Relaxed structures from a DFT study of AlH(CH3)2Cl adsorbed on Al/Co-terminated CoAl(110)

They can include metastable forms and reference structures, such as a clean host or a free molecule. Learned potentials proposed many of the starting structures, and made any amorphous part.

A slab (Al33C2ClCo32H7), relaxed in rev-vdW-DF2 with the first 32 atoms held:
75
Lattice="9.8332 0 0 -3.2777 9.2708 0 0 0 25" pbc="T T F"
Al 0 0 6
Co 2.458 0 6
Al 4.917 0 6
Co 7.375 0 6
Co -0.819 2.318 6
Al 1.639 2.318 6
Co 4.097 2.318 6
Al 6.555 2.318 6
Al -1.639 4.635 6
Co 0.819 4.635 6
Al 3.278 4.635 6
Co 5.736 4.635 6
Co -2.458 6.953 6
Al 0 6.953 6
Co 2.458 6.953 6
Al 4.917 6.953 6
Co 0.819 1.159 8.007
Al 3.278 1.159 8.007
Co 5.736 1.159 8.007
Al 8.194 1.159 8.007
Al 0 3.477 8.007
Co 2.458 3.477 8.007
Al 4.917 3.477 8.007
Co 7.375 3.477 8.007
Co -0.819 5.794 8.007
Al 1.639 5.794 8.007
Co 4.097 5.794 8.007
Al 6.555 5.794 8.007
Al -1.639 8.112 8.007
Co 0.819 8.112 8.007
Al 3.278 8.112 8.007
Co 5.736 8.112 8.007
Co 2.462 0.003 10.003
Al 4.92 -0.001 9.992
Co -0.815 2.316 9.993
Al 1.641 2.322 10.039
Co 4.093 2.317 10.01
Al 6.564 2.307 10.033
Co 0.826 4.643 10.007
Al 3.277 4.636 10.007
Co 5.732 4.638 10.001
Al 8.194 4.631 9.997
Co -2.458 6.95 9.998
Co 2.453 6.946 10.016
Al 4.917 6.948 10.038
Al -0.009 6.967 10.031
Al -3.274 9.269 9.995
Co 4.099 9.269 9.998
Co 0.791 1.099 11.937
Co 5.782 8.159 11.934
Co 5.71 1.067 11.974
Co 2.558 3.514 11.988
Co 7.434 3.512 11.959
Co -0.862 5.737 11.952
Co 4.098 5.69 11.987
Co 0.883 8.19 11.966
Al 3.223 1.191 12.12
Al 0.054 3.442 12.086
Al 5.04 3.396 12.093
Al 6.529 5.817 12.119
Al 1.515 5.868 12.127
Al 3.351 8.062 12.087
Al 8.167 1.184 12.16
Al -1.589 8.07 12.16
H 4.746 0.119 12.993
Cl 2.909 4.904 13.835
Al -1.539 4.716 14.143
H 0.504 3.079 14.789
H 6.185 6.258 14.802
C -0.297 3.654 15.279
C 6.969 5.66 15.292
H -0.906 2.934 15.854
H 6.464 4.912 15.929
H 0.182 4.334 16.005
H 7.523 6.342 15.962

A slab (Al33C2ClCo32H7), relaxed in rev-vdW-DF2 with the first 32 atoms held:
75
Lattice="9.8332 0 0 -3.2777 9.2708 0 0 0 25" pbc="T T F"
Al 0 0 6
Co 2.458 0 6
Al 4.917 0 6
Co 7.375 0 6
Co -0.819 2.318 6
Al 1.639 2.318 6
Co 4.097 2.318 6
Al 6.555 2.318 6
Al -1.639 4.635 6
Co 0.819 4.635 6
Al 3.278 4.635 6
Co 5.736 4.635 6
Co -2.458 6.953 6
Al 0 6.953 6
Co 2.458 6.953 6
Al 4.917 6.953 6
Co 0.819 1.159 8.007
Al 3.278 1.159 8.007
Co 5.736 1.159 8.007
Al 8.194 1.159 8.007
Al 0 3.477 8.007
Co 2.458 3.477 8.007
Al 4.917 3.477 8.007
Co 7.375 3.477 8.007
Co -0.819 5.794 8.007
Al 1.639 5.794 8.007
Co 4.097 5.794 8.007
Al 6.555 5.794 8.007
Al -1.639 8.112 8.007
Co 0.819 8.112 8.007
Al 3.278 8.112 8.007
Co 5.736 8.112 8.007
Al -0.004 0.013 10.034
Co 2.463 -0.001 10.015
Co 7.375 0.009 10.001
Co -0.817 2.316 10
Al 1.646 2.313 10.008
Co 4.099 2.31 10.017
Al 6.557 2.325 10.003
Co 0.827 4.639 10.004
Al 3.28 4.624 10.035
Co 5.731 4.641 9.992
Al 8.185 4.648 10.029
Al -0.009 6.948 9.993
Co 2.446 6.945 10
Al 4.903 6.961 9.998
Co 7.37 6.96 9.997
Al 1.651 9.256 10.03
Co 5.782 1.21 11.941
Co 4.099 5.833 11.93
Co 5.685 8.108 11.933
Co 0.818 1.252 11.989
Co 2.381 3.442 11.99
Al -0.077 3.538 12.038
Co 7.35 3.495 11.981
Co -0.82 5.854 12.02
Co 0.747 8.015 11.961
Al 3.393 1.071 12.097
Al 4.908 3.508 12.133
Al 1.674 5.75 12.121
Al 6.533 5.813 12.101
Al 3.229 8.134 12.129
Al -1.715 8.151 12.087
Al 8.21 1.184 12.167
H 0.101 6.823 13.016
Cl 2.063 2.014 13.819
Al 8.008 4.551 14.15
H 5.933 6.263 14.634
H -0.41 2.617 15.244
C 6.703 5.68 15.161
C -0.571 3.69 15.425
H 0.42 4.176 15.426
H 7.293 6.388 15.77
H 6.176 5.001 15.857
H -0.991 3.8 16.439

A slab (Al33C2ClCo32H7), relaxed in rev-vdW-DF2 with the first 32 atoms held:
75
Lattice="9.8332 0 0 -3.2777 9.2708 0 0 0 25" pbc="T T F"
Al 0 0 6
Co 2.458 0 6
Al 4.917 0 6
Co 7.375 0 6
Co -0.819 2.318 6
Al 1.639 2.318 6
Co 4.097 2.318 6
Al 6.555 2.318 6
Al -1.639 4.635 6
Co 0.819 4.635 6
Al 3.278 4.635 6
Co 5.736 4.635 6
Co -2.458 6.953 6
Al 0 6.953 6
Co 2.458 6.953 6
Al 4.917 6.953 6
Co 0.819 1.159 8.007
Al 3.278 1.159 8.007
Co 5.736 1.159 8.007
Al 8.194 1.159 8.007
Al 0 3.477 8.007
Co 2.458 3.477 8.007
Al 4.917 3.477 8.007
Co 7.375 3.477 8.007
Co -0.819 5.794 8.007
Al 1.639 5.794 8.007
Co 4.097 5.794 8.007
Al 6.555 5.794 8.007
Al -1.639 8.112 8.007
Co 0.819 8.112 8.007
Al 3.278 8.112 8.007
Co 5.736 8.112 8.007
Al -0.004 0.009 9.985
Co 7.36 0.011 10.007
Al 1.636 2.319 10.007
Co 4.107 2.298 10.013
Co 9.003 2.326 9.988
Al -1.63 4.647 10.014
Co 0.818 4.649 9.993
Al 3.286 4.623 9.986
Co 5.753 4.633 10.011
Co -2.45 6.946 10.018
Al 4.923 6.948 10.014
Al 0.007 6.965 10.035
Co 2.442 6.95 10.002
Co -0.812 9.266 10.003
Al 1.634 9.259 10.024
Al 6.551 2.31 10.065
Co 0.801 1.129 11.914
Co 2.509 3.48 11.917
Co 4.084 5.732 11.908
Co 5.763 8.166 11.908
Co 5.707 1.022 12.046
Co 7.442 3.558 11.978
Co -0.805 5.795 12.021
Al 3.209 1.175 12.112
Al 8.184 1.203 12.145
Al 0.067 3.445 12.072
Al 4.97 3.449 12.121
Al 1.662 5.755 12.116
Al 3.366 8.027 12.066
Al -1.652 8.123 12.091
Co 0.882 8.135 12.075
Al 6.503 5.846 12.233
H -0.073 6.94 12.966
C 4.504 0.312 13.69
H 5.49 0.842 13.911
Al 8.175 4.571 14.069
H 1.311 8.614 14.217
H 3.747 0.893 14.258
Cl 6.505 5.908 14.838
H 0.173 3.285 15.371
C -0.679 3.927 15.643
H -0.296 4.777 16.231
H 8.485 3.347 16.299

A slab (Al33C2ClCo32H7), relaxed in rev-vdW-DF2 with the first 32 atoms held:
75
Lattice="9.8332 0 0 -3.2777 9.2708 0 0 0 25" pbc="T T F"
Al 0 0 6
Co 2.458 0 6
Al 4.917 0 6
Co 7.375 0 6
Co -0.819 2.318 6
Al 1.639 2.318 6
Co 4.097 2.318 6
Al 6.555 2.318 6
Al -1.639 4.635 6
Co 0.819 4.635 6
Al 3.278 4.635 6
Co 5.736 4.635 6
Co -2.458 6.953 6
Al 0 6.953 6
Co 2.458 6.953 6
Al 4.917 6.953 6
Co 0.819 1.159 8.007
Al 3.278 1.159 8.007
Co 5.736 1.159 8.007
Al 8.194 1.159 8.007
Al 0 3.477 8.007
Co 2.458 3.477 8.007
Al 4.917 3.477 8.007
Co 7.375 3.477 8.007
Co -0.819 5.794 8.007
Al 1.639 5.794 8.007
Co 4.097 5.794 8.007
Al 6.555 5.794 8.007
Al -1.639 8.112 8.007
Co 0.819 8.112 8.007
Al 3.278 8.112 8.007
Co 5.736 8.112 8.007
Al 0.003 0.002 10.034
Co 2.447 0.006 10.013
Al 4.918 0 10
Co -0.803 2.305 10.017
Al 1.635 2.312 10.046
Co 4.085 2.324 9.994
Al 6.541 2.329 10.01
Al -1.639 4.637 10.005
Co 0.826 4.627 9.995
Al 3.281 4.642 10.022
Co 5.733 4.643 10
Al 0.009 6.945 10.008
Co 2.464 6.954 9.996
Al 4.913 6.954 10.026
Co 7.367 6.955 9.992
Co 4.101 9.269 9.996
Co 5.692 1.155 11.926
Co 2.462 3.499 11.943
Co 7.366 3.52 11.93
Co -0.818 5.776 11.925
Co 0.831 8.127 11.921
Co 4.099 5.809 11.959
Co 5.756 8.123 12.018
Co 0.786 1.165 12.097
Al 3.285 1.155 12.113
Al 8.074 1.221 12.054
Al -0.019 3.497 12.127
Al 4.923 3.485 12.144
Al 1.634 5.814 12.139
Al -1.595 8.054 12.057
Al 6.554 5.821 12.165
Al 3.283 8.125 12.154
H 9.369 0.151 12.835
Cl 1.299 0.877 14.393
Al 6.212 8.25 14.525
H -1.562 6.665 14.938
H 7.674 0.791 15.065
H 6.75 5.894 15.441
C 7.294 6.854 15.41
C 4.734 9.111 15.507
H 3.856 8.444 15.554
H 8.329 0.049 16.543
H -2.356 7.168 16.452

A slab (Al33C2ClCo32H7), relaxed in rev-vdW-DF2 with the first 32 atoms held:
75
Lattice="9.8332 0 0 -3.2777 9.2708 0 0 0 25" pbc="T T F"
Al 0 0 6
Co 2.458 0 6
Al 4.917 0 6
Co 7.375 0 6
Co -0.819 2.318 6
Al 1.639 2.318 6
Co 4.097 2.318 6
Al 6.555 2.318 6
Al -1.639 4.635 6
Co 0.819 4.635 6
Al 3.278 4.635 6
Co 5.736 4.635 6
Co -2.458 6.953 6
Al 0 6.953 6
Co 2.458 6.953 6
Al 4.917 6.953 6
Co 0.819 1.159 8.007
Al 3.278 1.159 8.007
Co 5.736 1.159 8.007
Al 8.194 1.159 8.007
Al 0 3.477 8.007
Co 2.458 3.477 8.007
Al 4.917 3.477 8.007
Co 7.375 3.477 8.007
Co -0.819 5.794 8.007
Al 1.639 5.794 8.007
Co 4.097 5.794 8.007
Al 6.555 5.794 8.007
Al -1.639 8.112 8.007
Co 0.819 8.112 8.007
Al 3.278 8.112 8.007
Co 5.736 8.112 8.007
Al 0.008 0.006 10.004
Al 4.919 0.005 10.03
Co 7.383 0.003 9.99
Al 1.636 2.308 10.004
Co 4.101 2.316 9.995
Al 6.559 2.322 10.015
Co 9.012 2.319 9.989
Co 0.819 4.627 9.99
Al 3.279 4.634 10.033
Co 5.717 4.649 10.011
Al 8.191 4.63 10.015
Co -2.455 6.95 9.995
Al -0.004 6.949 10.03
Co 2.447 6.961 10.017
Al 4.918 6.952 10.033
Co -0.802 9.258 10.005
Co 0.836 1.146 11.927
Co 5.772 1.172 11.944
Co 2.447 3.428 11.924
Co 7.383 3.471 11.94
Co -0.82 5.756 11.944
Co 5.778 8.139 11.924
Al 1.635 5.762 12.049
Co 4.139 5.764 12.014
Co 0.868 8.078 12.05
Al 3.285 1.144 12.105
Al 8.224 1.172 12.146
Al -0.001 3.443 12.145
Al 4.932 3.453 12.122
Al 6.582 5.788 12.122
Al -1.622 8.11 12.105
Al 3.307 8.126 12.051
H 0.178 8.572 13.32
Cl 3.518 6.204 14.205
Al 1.472 7.645 14.484
H 6.243 0.494 14.877
H -0.023 5.521 14.868
C 0.285 6.403 15.453
C 2.244 9.172 15.463
H -0.639 6.936 15.74
H 4.71 0.587 15.764
H 0.762 6.044 16.38
H 2.751 8.836 16.383
